Relaxed surfaces of ONa6Bi2 (C2/c)

Miller indices refer to the conventional cell with roughly a = 11.8 Å, b = 6.8 Å, c = 11.1 Å, beta = 100.4°. A slab's termination, or an adsorbate's site, needn't be the most stable one. Unless it was free, the lattice is the bulk crystal's, which may come from another functional.

A (111) slab (12 Bi, 36 Na and 6 O atoms), relaxed in r2SCAN+rVV10:
54
Lattice="6.7672 0 0 1.6405 13.0787 0 0 0 29.0475" pbc="T T F"
Na 4.337 7.839 7.643
Na 1.126 7.821 7.725
Na 6.12 10.422 7.946
Bi 2.733 10.896 7.876
Na 2.697 0.551 8.655
Na 6.237 0.504 8.761
O 6.083 8.371 8.874
Na 4.369 3.229 9.171
Bi 0.928 3.443 9.513
Bi 2.804 5.964 9.741
Na 6.134 6.251 9.771
O 4.451 1.092 9.946
Na 7.703 8.922 10.403
Na 4.467 8.988 10.379
Bi 2.669 11.589 10.993
Na 6.083 12.227 11.125
Na 2.718 1.497 11.432
Na 5.947 1.66 11.623
Na 1.004 4.649 12.482
Na 4.307 4.808 12.589
Na 2.577 7.17 12.863
Bi 5.99 7.714 13.002
Na 7.687 10.437 13.64
Na 4.199 10.38 13.704
O 2.577 5.219 13.983
Na 0.84 0.009 14.206
Bi 4.172 0.341 14.28
Bi 6.074 2.823 14.767
Na 2.639 3.155 14.842
O 2.542 11.023 15.064
Na 0.921 5.862 15.343
Na 4.2 5.805 15.408
Bi 5.897 8.528 16.045
Na 2.543 9.072 16.184
Na 7.58 11.435 16.458
Na 4.116 11.594 16.566
Na 4.3 1.504 17.425
Na 0.761 1.667 17.616
Na 5.804 4.016 17.923
Bi 2.45 4.654 18.054
Na 4.183 7.321 18.645
Na 7.42 7.254 18.669
O 5.795 2.071 19.101
Na 5.753 9.992 19.276
Bi 2.315 10.279 19.306
Bi 4.192 12.799 19.534
Na 7.518 13.014 19.876
O 5.803 7.871 20.174
Na 4.009 2.66 20.286
Na 0.782 2.613 20.393
Na 5.767 5.82 21.102
Bi 2.387 5.347 21.172
Na 3.994 8.422 21.323
Na 7.55 8.404 21.405

A (10-1) slab (12 Bi, 36 Na and 6 O atoms), relaxed in r2SCAN+rVV10:
54
Lattice="6.862 0 0 0 14.5939 0 0 0 26.8311" pbc="T T F"
Na 2.641 4.828 7.578
Na 5.949 4.873 7.623
Na 0.79 12.125 7.578
Na 4.344 12.17 7.623
Na 2.608 0.134 8.403
Na 0.823 7.431 8.403
Bi 6.097 0.238 8.693
Bi 4.196 7.535 8.693
O 0.901 5.204 8.855
O 2.53 12.501 8.855
Bi 4.231 2.702 9.361
Bi 6.062 9.999 9.361
Na 0.836 2.985 9.466
Na 2.595 10.282 9.466
Na 6.081 5.364 10.44
Na 4.212 12.661 10.44
Na 2.394 5.507 10.59
Na 1.037 12.804 10.59
Na 5.872 1.062 11.837
Na 4.421 8.359 11.837
Na 2.613 1.265 11.955
Na 0.818 8.562 11.955
Na 4.274 3.587 12.826
Na 6.019 10.884 12.826
Bi 0.75 3.876 13.025
Bi 2.681 11.173 13.025
O 4.32 1.42 13.416
O 5.973 8.717 13.416
Bi 2.681 6.261 13.806
Bi 0.75 13.558 13.806
Na 6.019 6.551 14.005
Na 4.274 13.848 14.005
Na 2.613 1.576 14.876
Na 0.818 8.873 14.876
Na 5.872 1.778 14.994
Na 4.421 9.075 14.994
Na 1.037 4.63 16.241
Na 2.394 11.927 16.241
Na 4.212 4.774 16.391
Na 6.081 12.071 16.391
Na 2.595 7.152 17.365
Na 0.836 14.449 17.365
Bi 4.231 0.138 17.47
Bi 6.062 7.435 17.47
O 2.53 4.934 17.976
O 0.901 12.231 17.976
Bi 6.097 2.603 18.138
Bi 4.196 9.9 18.138
Na 2.608 2.707 18.428
Na 0.823 10.004 18.428
Na 4.344 5.264 19.208
Na 5.949 12.561 19.208
Na 0.79 5.31 19.253
Na 2.641 12.607 19.253

A (112) slab (12 Bi, 36 Na and 6 O atoms), relaxed in r2SCAN+rVV10:
54
Lattice="6.7672 0 0 -1.6476 16.994 0 0 0 26.5799" pbc="T T F"
Na 1.073 15.458 7.566
Na 4.297 15.547 7.57
Na 0.849 5.8 8.577
Na 4.396 5.76 8.649
Na 0.913 0.941 8.794
O -0.684 15.69 8.84
Bi 2.7 13.134 8.985
Na -0.713 13.354 9.029
Bi 4.246 1.051 9.125
Na 2.623 8.211 9.566
Bi -0.773 8.609 9.765
O 2.591 5.957 9.897
Bi 6.072 3.394 10.067
Na 2.641 3.676 10.202
Na 4.42 15.549 10.432
Na 0.856 15.558 10.534
Na 1.009 11.081 10.994
Na 4.19 11.026 11.076
Na 4.201 6.037 11.527
Na 0.97 6.104 11.513
Na 4.279 1.318 12.344
Na 2.504 13.313 12.368
Na 0.824 1.428 12.53
O 2.561 11.067 12.638
Bi -0.943 13.653 12.727
Bi 5.919 8.385 12.903
Na 2.567 8.899 13.156
Na 5.841 3.602 13.424
Bi 2.489 4.116 13.677
O 5.846 1.433 13.942
Bi 0.936 15.841 13.852
Na 0.816 11.073 14.05
Na 4.129 11.183 14.236
Na 4.256 16.181 14.212
Na 0.671 6.397 15.067
Na 4.206 6.464 15.053
Na 4.218 1.474 15.504
Na 0.631 1.419 15.586
Na -0.863 13.936 16.046
Na 2.34 13.945 16.148
Na 5.767 8.825 16.378
Bi 2.335 9.107 16.513
O 5.816 6.543 16.682
Bi 2.414 3.891 16.815
Na 5.785 4.289 17.014
Bi 4.161 11.449 17.455
Na 0.706 16.14 17.55
Bi 4.06 16.361 17.595
O 0.677 13.805 17.74
Na 0.727 11.559 17.785
Na 4.012 6.741 17.931
Na 0.792 6.701 18.003
Na 2.463 13.948 19.01
Na -1.08 14.037 19.014
